Relaxed structures from a DFT study of interstitial H in amorphous InGaZnO4 (cooled at 270 K/ps)

They can include metastable forms and reference structures, such as a clean host or a free molecule. Learned potentials proposed many of the starting structures, and made any amorphous part.

A periodic cell (24 Ga, 1 H, 24 In, 96 O and 24 Zn atoms, charge -1), relaxed in HSE06:
169
Lattice="12.8664 0 0 0 12.8664 0 0 0 12.8664" pbc="T T T"
O 0.685 6.415 0.039
Zn 2.423 5.596 0.092
O 3.911 6.882 0.091
O 0.756 11.408 0.142
O 6.684 6.836 0.452
Zn 9.362 10.766 0.647
O 9.716 6.749 0.677
O 11.731 4.505 0.937
Ga 3.332 8.71 0.876
Zn 10.763 0.73 1.003
Zn 9.067 3.072 0.976
O 4.009 10.56 1.057
Zn 8.083 8.057 1.173
O 7.707 11.72 1.172
O 5.102 1.148 1.299
O 5.218 4.031 1.308
Zn 5.502 12.089 1.251
O 7.883 1.6 1.378
In 3.556 2.54 1.426
Ga 0.233 3.325 1.391
O 2.029 4.142 1.394
O 12.449 1.549 1.521
O 2.119 1.077 1.563
In 0.153 10.016 1.573
Ga 10.592 5.636 1.856
Zn 5.158 6.27 1.904
O 1.737 8.674 1.921
Zn 6.3 2.38 2.136
O 10.923 9.918 2.097
O 9.189 4.495 2.333
O 4.366 8.193 2.355
Zn 8.145 0.028 2.62
O 10.187 0.206 2.824
O 8.231 8.508 3.049
In 4.61 10.134 3.133
O 0.358 11.591 3.091
In 0.832 0.879 3.178
O 3.705 5.737 3.231
O 11.1 6.763 3.217
Ga 2.172 4.562 3.256
Zn 11.274 11.549 3.26
O 5.668 11.858 3.311
O 0.558 3.372 3.38
O 6.584 6.268 3.38
Ga 7.82 4.877 3.481
O 1.2 6.116 3.635
O 3.46 3.138 3.699
O 6.64 3.426 3.705
In 2.645 7.664 3.684
In 10.2 8.686 3.668
Zn 4.944 4.516 4.122
Ga 6.941 7.917 4.265
Ga 12.496 6.611 4.428
O 2.977 9.995 4.399
O 8.037 0.613 4.477
Zn 1.572 11.228 4.633
In 10.132 1.215 4.703
O 5.656 9.143 4.675
O 2.147 0.4 4.817
O 12.282 1.207 4.772
O 10.658 10.54 4.759
O 10.565 3.214 4.986
Ga 12.477 3.28 5.034
O 0.032 8.348 4.967
Zn 3.511 1.791 5.133
Zn 7.118 2.24 5.166
O 8.353 5.074 5.186
In 6.192 12.14 5.283
O 12.318 5.173 5.611
O 5.511 1.221 5.726
O 2.972 7.625 5.747
O 10.397 8.149 5.717
O 5.522 4.896 5.97
O 7.539 7.551 5.985
Ga 11.695 9.595 6.111
Zn 9.465 11.407 6.081
In 4.084 9.342 6.199
O 7.643 10.998 6.174
O 0.357 11.376 6.213
O 0.978 2.777 6.283
Ga 9.489 4.125 6.308
In 0.731 0.651 6.444
Ga 7.063 5.829 6.529
Zn 1.272 7.898 6.535
O 9.921 0.421 6.69
O 8.246 2.765 6.687
O 4.791 11.36 6.759
O 3.603 2.595 6.954
Ga 9.342 7.413 6.997
Ga 4.499 4.276 7.342
O 10.734 10.708 7.386
Ga 12.245 5.29 7.473
O 8.704 5.693 7.497
O 0.008 9.133 7.533
O 10.784 3.98 7.643
O 5.43 8.748 7.718
In 7.155 9.771 7.691
In 5.317 1.516 7.805
Ga 8.881 1.496 7.828
O 2.681 9.894 7.787
Ga 1.86 3.224 7.897
O 0.689 6.593 7.882
Ga 1.012 10.748 7.881
O 2.911 4.798 8.005
O 10.953 6.677 8.055
O 2.001 12.488 8.062
Zn 11.184 12.545 8.146
O 7.288 0.629 8.219
O 12.444 1.16 8.216
O 6.107 6.03 8.31
O 8.798 8.637 8.27
Ga 3.746 11.643 8.317
O 5.609 3.423 8.571
O 0.256 4.032 8.627
Ga 11.607 2.792 8.901
Ga 5.298 7.529 9.025
H 7.249 0.169 9.063
Zn 9.875 10.105 9.059
O 4.612 0.246 9.17
In 12.215 7.946 9.16
O 9.945 1.737 9.306
In 2.06 6.078 9.349
O 2.117 2.253 9.523
Ga 6.616 4.669 9.479
In 9.839 5.589 9.506
O 3.588 7.418 9.563
Zn 1.229 0.437 9.722
O 8.31 4.17 9.741
O 7.432 10.374 9.722
O 0.852 10.611 9.768
O 10.602 11.77 9.817
In 2.611 9.277 9.941
O 4.092 10.675 9.915
O 1.086 7.798 10.303
O 11.053 9.227 10.327
O 11.073 3.897 10.424
Zn 5.837 10.848 10.633
O 5.97 8.097 10.689
Zn 7.89 8.691 10.707
O 11.516 6.501 10.797
O 8.797 6.934 10.837
O 12.64 0.298 11.021
O 5.675 5.21 11.024
In 9.872 0.298 11.101
Ga 2.153 3.13 11.126
Zn 9.301 3.123 11.063
O 1.899 4.947 11.058
In 4.453 0.818 11.216
In 12.208 11.032 11.247
O 6.284 1.849 11.302
O 2.579 0.04 11.564
In 12.471 4.881 11.739
Ga 5.454 6.844 11.921
O 3.698 2.729 12.047
In 10.505 7.978 11.967
Ga 0.875 8.024 12.14
O 2.431 9.157 12.143
O 5.668 12.116 12.06
O 0.661 2.937 12.277
In 5.904 3.565 12.302
In 7.485 0.402 12.391
Zn 8.249 5.879 12.399
O 10.14 2.027 12.52
O 8.019 4.013 12.475
O 12.302 9.052 12.619
O 8.779 9.163 12.553
Zn 2.693 11.253 12.6
O 10.723 11.922 12.735
In 0.84 0.697 12.756

A periodic cell (24 Ga, 24 In, 96 O and 24 Zn atoms), relaxed in r2SCAN:
168
Lattice="12.8664 0 0 0 12.8664 0 0 0 12.8664" pbc="T T T"
O 0.586 6.373 0.019
O 0.822 11.392 0.049
Zn 2.384 5.646 0.085
O 3.896 6.891 0.08
O 6.694 6.861 0.428
O 9.721 6.742 0.635
Zn 9.598 10.726 0.581
O 11.634 4.404 0.886
Ga 3.342 8.735 0.863
Zn 10.668 0.631 1.006
O 3.937 10.641 1.017
Zn 8.968 3.171 1.09
Zn 8.094 8.102 1.118
O 8.101 11.867 1.056
O 5.102 1.285 1.276
O 5.23 4.127 1.325
Zn 5.134 12.244 1.269
O 12.367 1.528 1.438
In 3.535 2.671 1.43
Ga 0.213 3.319 1.382
O 1.995 4.216 1.401
In 0.215 10.05 1.545
O 2.128 1.158 1.595
O 7.872 1.717 1.613
Ga 10.613 5.654 1.821
Zn 5.183 6.284 1.882
O 1.753 8.658 1.912
O 10.968 9.991 2.033
Zn 6.223 2.451 2.268
O 4.42 8.255 2.307
O 9.218 4.552 2.417
Zn 8.133 12.848 2.692
O 10.196 0.214 2.854
O 8.236 8.573 2.985
In 4.678 10.189 3.11
O 0.417 11.628 3.054
In 0.816 0.939 3.188
O 3.708 5.799 3.209
O 11.137 6.802 3.16
O 5.804 11.915 3.2
Ga 2.154 4.613 3.272
Zn 11.341 11.597 3.26
O 0.512 3.389 3.357
O 6.593 6.319 3.37
Ga 7.821 4.94 3.535
In 10.213 8.726 3.608
O 3.435 3.202 3.698
O 1.212 6.151 3.688
In 2.691 7.711 3.69
O 6.602 3.517 3.76
Zn 4.912 4.6 4.158
Ga 6.959 7.984 4.223
Ga 12.476 6.618 4.433
O 3.048 10.075 4.416
O 8.019 0.684 4.489
O 5.655 9.176 4.642
Zn 1.629 11.293 4.624
In 10.126 1.217 4.739
O 10.754 10.531 4.714
O 2.171 0.445 4.799
O 12.286 1.239 4.772
Ga 12.459 3.302 5.047
O 0.046 8.348 4.963
Zn 3.543 1.825 5.13
O 10.559 3.21 5.126
Zn 7.11 2.344 5.215
O 8.305 5.011 5.266
In 6.339 12.254 5.269
O 5.468 1.28 5.597
O 12.277 5.188 5.618
O 10.35 8.171 5.674
O 3.046 7.677 5.757
O 7.501 7.536 5.914
O 5.492 4.875 5.997
O 7.672 10.834 5.953
Zn 9.48 11.277 6.033
Ga 11.734 9.528 6.073
In 4.191 9.39 6.223
O 0.412 11.448 6.207
O 0.983 2.825 6.273
Ga 9.443 4.105 6.41
In 0.773 0.702 6.45
Ga 7.01 5.857 6.533
Zn 1.337 7.888 6.501
O 9.932 0.294 6.64
O 8.241 2.709 6.762
O 4.996 11.415 6.925
O 3.604 2.527 6.992
Ga 9.166 7.624 6.96
O 10.787 10.62 7.346
Ga 4.501 4.179 7.362
Ga 12.202 5.364 7.477
O 8.644 5.848 7.521
O 0.133 9.163 7.484
O 7.207 0.236 7.822
Ga 8.722 1.222 7.778
In 5.465 1.411 7.761
O 10.682 4.128 7.817
O 0.714 6.606 7.848
O 5.546 8.9 7.768
O 2.8 10 7.823
Ga 1.847 3.246 7.897
In 7.001 10.383 7.851
Ga 1.078 10.792 7.855
O 2.921 4.788 7.989
O 10.938 6.817 7.979
Zn 11.247 12.456 7.994
O 2.039 12.534 8.077
O 12.377 1.183 8.181
O 8.621 8.866 8.242
O 6.059 6.053 8.302
Ga 3.785 11.685 8.414
O 5.64 3.364 8.6
O 0.215 4.071 8.613
Ga 11.584 2.8 8.863
Ga 5.365 7.619 8.995
Zn 9.879 10.115 9.036
In 12.262 7.975 9.08
O 4.582 0.323 9.223
O 9.784 1.697 9.238
In 2.088 6.074 9.331
In 9.732 5.731 9.385
O 2.109 2.302 9.527
Ga 6.582 4.694 9.456
O 3.622 7.438 9.489
O 10.677 11.763 9.749
Zn 1.411 0.455 9.757
O 8.297 4.264 9.756
O 0.904 10.602 9.754
In 2.638 9.244 9.918
O 7.402 10.548 9.914
O 4.01 10.778 10.138
O 1.076 7.762 10.301
O 11.072 9.189 10.282
O 11.169 3.378 10.634
O 11.42 6.315 10.697
O 5.954 8.172 10.701
Zn 7.889 8.79 10.652
O 8.751 7.026 10.796
Zn 5.791 10.89 10.808
In 10.671 0.603 10.883
O 12.743 0.335 10.976
Zn 9.159 3.067 10.967
O 5.691 5.239 11.029
Ga 2.212 3.148 11.134
O 1.907 4.957 11.064
In 4.564 0.897 11.222
In 12.248 10.921 11.211
O 6.484 1.882 11.372
O 2.623 0.141 11.543
In 12.452 4.766 11.672
Ga 5.445 6.888 11.904
In 10.515 7.921 11.905
O 3.798 2.787 12.025
Ga 0.877 7.985 12.141
O 2.43 9.126 12.125
O 5.739 12.225 12.194
O 9.484 1.545 12.336
O 0.747 2.897 12.315
In 5.95 3.628 12.333
Zn 8.243 5.925 12.336
Zn 2.735 11.217 12.346
O 8.099 4.047 12.491
O 8.847 9.186 12.522
O 12.309 9.043 12.589
O 10.848 11.982 12.595
In 7.502 0.573 12.682
In 0.898 0.677 12.798
